Relaxed structures: Fm-3m Pt(111) on Cmcm TaB(010)

11 cells of Pt(111) on 7 of TaB(010), with [21-3] along [201]; the film is strained by +2.1% and −4.2% in the plane and +1.5% along its normal. The learned potential PET-MAD placed the film on the substrate, for up to three pairs of terminations. DFT then relaxed up to 6 Å on each side of the interface, with the rest of the substrate held and the rest of the film rigid, and the same atoms of each slab alone.

The interface (B42Pt66Ta42), relaxed in r2SCAN+rVV10:
150
Lattice="3.1503 6.5457 0 -9.4509 3.2729 0 0 0 38.4" pbc="T T F"
Ta -8.666 3.272 6.694
Ta -5.516 3.272 6.694
Ta -2.365 3.272 6.694
Ta 0.785 3.272 6.694
Ta -5.516 6.545 6.694
Ta -2.365 6.545 6.694
Ta 0.785 6.545 6.694
B -3.939 1.633 7.451
B -0.789 1.633 7.451
B -7.09 4.906 7.451
B -3.939 4.906 7.451
B -0.789 4.906 7.451
B 2.361 4.906 7.451
B -3.939 8.179 7.451
B -2.364 1.635 8.429
B 0.786 1.635 8.429
B -5.514 4.908 8.429
B -2.364 4.908 8.429
B 0.786 4.908 8.429
B -5.514 8.181 8.429
B -2.364 8.181 8.429
Ta -7.087 3.271 9.188
Ta -3.937 3.271 9.188
Ta -0.787 3.271 9.188
Ta -7.087 6.544 9.188
Ta -3.937 6.544 9.188
Ta -0.787 6.544 9.188
Ta 2.364 6.544 9.188
Ta -2.362 1.637 10.994
Ta 0.788 1.637 10.994
Ta -5.512 4.91 10.994
Ta -2.362 4.91 10.994
Ta 0.788 4.91 10.994
Ta -5.512 8.183 10.994
Ta -2.362 8.183 10.994
B -7.088 3.273 11.722
B -3.938 3.273 11.722
B -0.788 3.273 11.722
B -7.088 6.546 11.722
B -3.938 6.546 11.722
B -0.788 6.546 11.722
B 2.363 6.546 11.722
B -8.663 3.273 12.767
B -5.513 3.273 12.767
B -2.363 3.273 12.767
B 0.788 3.273 12.767
B -5.513 6.546 12.767
B -2.363 6.546 12.767
B 0.788 6.546 12.767
Ta -3.937 1.638 13.495
Ta -0.786 1.636 13.495
Ta -7.087 4.91 13.494
Ta -3.937 4.909 13.493
Ta -0.787 4.909 13.494
Ta -7.088 8.18 13.496
Ta -3.938 8.182 13.493
Ta -8.666 3.259 15.32
Ta -5.508 3.281 15.329
Ta -2.358 3.277 15.331
Ta 0.785 3.266 15.335
Ta -5.516 6.534 15.331
Ta 0.79 6.544 15.333
Ta -2.358 6.557 15.315
B -0.786 1.637 16.096
B -3.937 1.665 16.098
B -7.085 4.886 16.094
B -3.938 4.928 16.093
B -0.786 4.907 16.093
B -7.085 8.149 16.103
B -3.937 8.18 16.072
B -8.656 4.88 17.025
B -2.366 4.934 17.02
B -5.507 8.148 17.032
B -2.364 8.211 17.024
B -2.368 1.645 17.057
B -5.513 4.907 17.054
B 0.796 4.898 17.061
Ta -0.788 3.276 17.935
Ta 2.39 6.524 17.861
Ta -0.812 6.566 17.861
Ta -7.108 3.221 17.958
Ta -3.887 3.338 17.951
Ta -7.137 6.468 17.958
Ta -3.903 6.587 17.953
Pt -2.281 1.359 19.618
Pt 0.685 5.173 19.618
Pt 0.395 2.572 20.181
Pt -1.997 3.944 20.183
Pt -6.815 4.396 20.235
Pt -4.26 5.393 20.213
Pt -1.781 6.609 20.184
Pt -3.952 8.16 20.168
Pt -6.112 9.714 20.192
Pt -4.657 2.739 20.272
Pt -6.422 7.048 20.309
Pt 1.548 6.443 22.267
Pt -0.971 5.243 22.425
Pt -3.833 1.366 22.455
Pt -1.298 2.55 22.454
Pt 1.308 3.809 22.482
Pt -6.154 2.905 22.58
Pt -3.558 4.047 22.562
Pt -8.447 4.408 22.554
Pt -5.827 5.595 22.593
Pt -3.276 6.751 22.57
Pt -5.56 8.287 22.596
Pt -0.656 1.156 24.75
Pt -0.045 6.514 24.735
Pt -2.918 2.642 24.801
Pt -7.788 2.971 24.849
Pt -0.346 3.836 24.765
Pt -5.206 4.16 24.832
Pt 2.211 5.051 24.775
Pt -2.61 5.328 24.808
Pt -7.513 5.647 24.823
Pt -2.324 8.014 24.807
Pt -4.917 6.843 24.852
Pt -2.292 1.256 27.065
Pt 0.286 2.447 27.065
Pt -4.583 2.744 27.065
Pt -2.005 3.934 27.065
Pt -6.874 4.232 27.065
Pt 0.572 5.124 27.065
Pt -4.296 5.422 27.065
Pt -1.719 6.612 27.065
Pt -6.588 6.91 27.065
Pt -4.01 8.1 27.065
Pt -6.301 9.587 27.065
Pt -1.33 2.531 29.346
Pt -6.198 2.829 29.346
Pt 1.248 3.722 29.346
Pt -3.621 4.019 29.346
Pt -8.489 4.317 29.346
Pt -1.043 5.209 29.346
Pt -5.912 5.507 29.346
Pt 1.534 6.399 29.346
Pt -3.335 6.697 29.346
Pt -0.757 7.887 29.346
Pt -5.626 8.185 29.346
Pt -0.659 1.135 31.667
Pt -2.95 2.622 31.667
Pt -7.819 2.92 31.667
Pt -0.373 3.813 31.667
Pt -5.242 4.11 31.667
Pt 2.205 5.003 31.667
Pt -2.664 5.3 31.667
Pt -7.533 5.598 31.667
Pt -0.086 6.49 31.667
Pt -4.955 6.788 31.667
Pt -2.378 7.978 31.667

The strained slab of Fm-3m Pt(111) alone (Pt66), relaxed in r2SCAN+rVV10:
66
Lattice="3.1503 6.5457 0 -9.4509 3.2729 0 0 0 25.6" pbc="T T F"
Pt -2.243 1.343 7.133
Pt 0.335 2.533 7.133
Pt -4.534 2.831 7.133
Pt -1.956 4.021 7.133
Pt -6.825 4.318 7.133
Pt 0.621 5.211 7.133
Pt -4.247 5.509 7.133
Pt -1.67 6.699 7.133
Pt -6.538 6.996 7.133
Pt -3.961 8.186 7.133
Pt -6.252 9.674 7.133
Pt -3.838 1.371 9.428
Pt -1.261 2.562 9.428
Pt -6.13 2.859 9.428
Pt 1.317 3.752 9.428
Pt -3.552 4.049 9.428
Pt -8.421 4.347 9.428
Pt -0.974 5.239 9.428
Pt -5.843 5.537 9.428
Pt 1.603 6.43 9.428
Pt -3.266 6.727 9.428
Pt -5.557 8.215 9.428
Pt -0.59 1.146 11.683
Pt -2.881 2.633 11.683
Pt -7.75 2.931 11.683
Pt -0.303 3.824 11.683
Pt -5.172 4.121 11.683
Pt 2.274 5.014 11.683
Pt -2.595 5.311 11.683
Pt -7.463 5.609 11.683
Pt -0.017 6.501 11.683
Pt -4.886 6.799 11.683
Pt -2.308 7.989 11.683
Pt -2.215 1.223 13.935
Pt 0.362 2.413 13.935
Pt -4.506 2.71 13.935
Pt -1.929 3.9 13.935
Pt -6.798 4.198 13.935
Pt 0.649 5.09 13.935
Pt -4.22 5.388 13.935
Pt -1.642 6.578 13.935
Pt -6.511 6.876 13.935
Pt -3.934 8.066 13.935
Pt -6.225 9.553 13.935
Pt -1.253 2.498 16.215
Pt -6.122 2.795 16.215
Pt 1.324 3.688 16.215
Pt -3.544 3.985 16.215
Pt -8.413 4.283 16.215
Pt -0.967 5.175 16.215
Pt -5.835 5.473 16.215
Pt 1.611 6.365 16.215
Pt -3.258 6.663 16.215
Pt -0.681 7.853 16.215
Pt -5.549 8.151 16.215
Pt -0.583 1.101 18.537
Pt -2.874 2.588 18.537
Pt -7.742 2.886 18.537
Pt -0.296 3.779 18.537
Pt -5.165 4.076 18.537
Pt 2.281 4.969 18.537
Pt -2.587 5.266 18.537
Pt -7.456 5.564 18.537
Pt -0.01 6.457 18.537
Pt -4.879 6.754 18.537
Pt -2.301 7.944 18.537

The interface (B42Pt66Ta42), relaxed in r2SCAN+rVV10:
150
Lattice="3.1503 6.5457 0 -9.4509 3.2729 0 0 0 38.4" pbc="T T F"
B -8.66 3.272 6.781
B -5.51 3.272 6.781
B -2.359 3.272 6.781
B 0.791 3.272 6.781
B -5.51 6.545 6.781
B -2.36 6.545 6.781
B 0.791 6.545 6.781
Ta -3.935 1.635 7.157
Ta -0.784 1.636 7.157
Ta -7.085 4.908 7.157
Ta -3.935 4.908 7.157
Ta -0.784 4.908 7.157
Ta -7.085 8.181 7.157
Ta -3.935 8.181 7.157
Ta -8.663 3.272 9.061
Ta -5.512 3.272 9.061
Ta -2.362 3.272 9.061
Ta 0.788 3.272 9.061
Ta -5.512 6.545 9.061
Ta -2.362 6.545 9.061
Ta 0.788 6.545 9.061
B -3.938 1.635 9.739
B -0.788 1.635 9.739
B -7.088 4.908 9.739
B -3.938 4.908 9.739
B -0.788 4.908 9.739
B 2.363 4.908 9.739
B -3.938 8.181 9.739
B -2.363 1.636 10.821
B 0.787 1.636 10.821
B -5.513 4.909 10.821
B -2.363 4.909 10.821
B 0.787 4.909 10.821
B -5.513 8.182 10.821
B -2.363 8.182 10.821
Ta -7.088 3.273 11.54
Ta -3.938 3.273 11.54
Ta -0.788 3.273 11.54
Ta -7.088 6.546 11.54
Ta -3.938 6.546 11.54
Ta -0.788 6.546 11.54
Ta 2.363 6.546 11.54
Ta -2.358 1.625 13.344
Ta -5.519 4.914 13.331
Ta -2.356 4.903 13.333
Ta -5.518 8.19 13.344
Ta -2.363 8.181 13.329
Ta 0.785 1.641 13.355
Ta 0.789 4.903 13.36
B -3.938 3.264 14.041
B -3.938 6.552 14.04
B -7.088 3.286 14.064
B -0.79 3.268 14.086
B -0.79 6.528 14.068
B 2.364 6.544 14.085
B -7.087 6.551 14.085
B -5.513 3.276 15.148
B -8.667 3.28 15.174
B -2.36 3.264 15.159
B 0.786 3.271 15.175
B -2.362 6.54 15.153
B 0.789 6.535 15.17
B -5.515 6.554 15.16
Ta -3.942 1.617 15.83
Ta -3.936 4.908 15.792
Ta -3.931 8.198 15.828
Ta -0.796 1.63 15.899
Ta -7.082 4.925 15.889
Ta -0.796 4.89 15.907
Ta -7.085 8.182 15.906
Ta -2.426 3.243 17.697
Ta -5.478 3.288 17.664
Ta 0.79 3.252 17.71
Ta -2.397 6.549 17.698
Ta 0.754 6.512 17.706
Ta -5.446 6.58 17.694
Ta -8.633 3.307 17.759
B -3.936 4.912 18.026
B -3.967 1.638 18.125
B -3.906 8.194 18.115
B -0.835 1.606 18.313
B -7.03 4.939 18.338
B -7.074 8.2 18.347
B -0.84 4.872 18.458
Pt 0.478 1.813 20.015
Pt -4.317 2.306 20.045
Pt -6.717 3.6 20.023
Pt 0.869 4.746 19.974
Pt -4.022 4.92 20.044
Pt -2.001 0.95 20.125
Pt -6.502 6.231 20.069
Pt -1.375 6.207 20.122
Pt -3.756 7.525 20.052
Pt -1.6 3.591 20.163
Pt -6.087 8.893 20.164
Pt -5.932 2.352 22.372
Pt 1.504 3.253 22.397
Pt -3.315 3.557 22.403
Pt -8.222 3.817 22.416
Pt -5.65 5.018 22.388
Pt 1.811 5.936 22.432
Pt -3.029 6.212 22.415
Pt -0.463 7.453 22.438
Pt -1.004 2.081 22.477
Pt -0.718 4.772 22.498
Pt -5.342 7.661 22.453
Pt -0.352 0.635 24.727
Pt -2.648 2.143 24.715
Pt -0.06 3.326 24.749
Pt -4.95 3.609 24.673
Pt -2.364 4.805 24.726
Pt -7.236 5.1 24.694
Pt 0.223 6.021 24.737
Pt -4.652 6.275 24.705
Pt -2.083 7.485 24.698
Pt -6.948 7.776 24.708
Pt -4.364 8.963 24.709
Pt -2.002 0.731 26.978
Pt 0.576 1.921 26.978
Pt -4.293 2.219 26.978
Pt -1.715 3.409 26.978
Pt -6.584 3.706 26.978
Pt 0.862 4.599 26.978
Pt -4.007 4.897 26.978
Pt -1.429 6.087 26.978
Pt -6.298 6.384 26.978
Pt -3.72 7.574 26.978
Pt -6.011 9.062 26.978
Pt -1.04 2.006 29.259
Pt -5.908 2.304 29.259
Pt 1.538 3.196 29.259
Pt -3.331 3.494 29.259
Pt -8.2 3.791 29.259
Pt -0.753 4.684 29.259
Pt -5.622 4.981 29.259
Pt 1.824 5.874 29.259
Pt -3.045 6.172 29.259
Pt -0.467 7.362 29.259
Pt -5.336 7.659 29.259
Pt -0.369 0.609 31.58
Pt -2.66 2.097 31.58
Pt -0.083 3.287 31.58
Pt -4.952 3.585 31.58
Pt -2.374 4.775 31.58
Pt -7.243 5.072 31.58
Pt 0.203 5.965 31.58
Pt -4.665 6.263 31.58
Pt -2.088 7.453 31.58
Pt -6.956 7.75 31.58
Pt -4.379 8.94 31.58
